Relaxed surfaces of TaTi3N (Pm)

Miller indices refer to the conventional cell with roughly a = 5.2 Å, b = 3.0 Å, c = 4.7 Å, beta = 89.6°. A slab's termination, or an adsorbate's site, needn't be the most stable one. Unless it was free, the lattice is the bulk crystal's, which may come from another functional.

A (201) slab (6 N, 6 Ta and 18 Ti atoms), relaxed in r2SCAN with the first 10 atoms held:
30
Lattice="2.9778 0 0 0 10.9583 0 0 0 26.6468" pbc="T T F"
Ti 1.489 3.246 11.967
Ta 0 8.901 12.024
N 0 1.814 12.202
Ti 1.489 0.386 12.416
Ti 0 5.698 12.422
Ti 1.489 7.514 14.225
Ta 0 2.211 14.282
N 0 6.082 14.46
Ti 1.489 4.654 14.675
Ti 0 9.967 14.68
N 0 4.289 7.571
Ti 1.489 5.669 7.574
Ta 0 0.272 7.679
Ti 0 8.24 7.924
Ti 1.489 2.906 7.992
Ti 1.489 9.941 9.689
Ta 0 4.624 9.777
N 0 8.49 9.969
Ti 0 1.457 10.143
Ti 1.489 7.07 10.123
Ti 1.489 0.826 16.507
Ta 0 6.45 16.564
N 0 10.364 16.689
Ti 0 3.27 16.914
Ti 1.489 8.921 16.913
Ti 1.489 4.953 18.669
Ta 0 10.633 18.778
Ti 1.489 2.173 19.082
N 0 3.574 19.068
Ti 0 7.721 19.055

A (11-1) slab (6 N, 6 Ta and 18 Ti atoms), relaxed in r2SCAN with the first 10 atoms held:
30
Lattice="5.6735 0 0 -1.5866 5.7109 0 0 0 26.69" pbc="T T F"
Ti 4.294 1.18 11.999
Ta 3.655 4.048 12.099
N 2.528 2.258 12.205
Ti 1.428 0.503 12.312
Ti 0.758 3.318 12.416
Ti 2.731 2.298 14.274
Ta 2.092 5.167 14.373
N 0.965 3.377 14.479
Ti -0.135 1.622 14.586
Ti -0.805 4.436 14.691
N 4.079 5.71 7.506
Ti 0.172 4.662 7.556
Ta 1.064 1.799 7.685
Ti 3.912 1.081 7.891
Ti 3.032 3.985 7.883
Ti 0.182 0.025 9.748
Ta -0.429 2.898 9.767
N 4.097 1.122 9.941
Ti 1.423 5.084 10.018
Ti 2.33 2.179 10.149
Ti 1.17 3.443 16.543
Ta 2.095 0.594 16.666
N -0.607 4.512 16.746
Ti 3.956 2.779 16.913
Ti 3.299 5.587 16.942
Ta 0.504 1.666 18.734
Ti -0.442 4.499 18.788
Ti 3.336 1.034 19.099
Ti 2.4 3.937 19.069
N 3.496 5.658 19.173

A (100) slab (3 N, 3 Ta and 9 Ti atoms), relaxed in r2SCAN with the first 5 atoms held:
15
Lattice="2.9778 0 0 0 4.8292 0 0 0 28.4247" pbc="T T F"
Ti 0 3.458 12.575
Ti 1.489 1.078 13.32
N 0 4.751 14.197
Ti 1.489 3.589 15.054
Ta 0 1.246 15.85
Ti 0 3.585 7.447
Ti 1.489 1.107 8.259
N 0 4.766 9.056
Ti 1.489 3.581 9.911
Ta 0 1.23 10.75
Ti 0 3.453 17.703
Ti 1.489 1.092 18.422
N 0 4.762 19.318
Ti 1.489 3.575 20.166
Ta 0 1.248 20.906

A (101) slab (5 N, 5 Ta and 15 Ti atoms), relaxed in r2SCAN with the first 10 atoms held:
25
Lattice="2.9778 0 0 0 7.0607 0 0 0 31.2104" pbc="T T F"
Ti 1.489 1.447 12.756
N 0 2.868 13.009
Ti 1.489 4.3 13.245
Ti 0 6.478 14.46
Ta 0 2.579 15.108
Ti 1.489 4.769 16.261
N 0 6.19 16.514
Ti 1.489 0.562 16.75
Ti 0 2.74 17.965
Ta 0 5.901 18.613
Ti 0 6.877 7.634
Ta 0 2.861 8.14
Ti 1.489 5.088 9.208
N 0 6.546 9.561
Ti 1.489 0.999 9.69
Ti 0 3.165 10.942
Ta 0 6.326 11.599
Ti 1.489 1.03 19.752
N 0 2.456 20.008
Ti 1.489 3.882 20.277
Ti 0 6.095 21.494
Ta 0 2.079 22.089
Ti 1.489 4.288 23.243
Ti 1.489 7.031 23.64
N 0 5.627 23.662
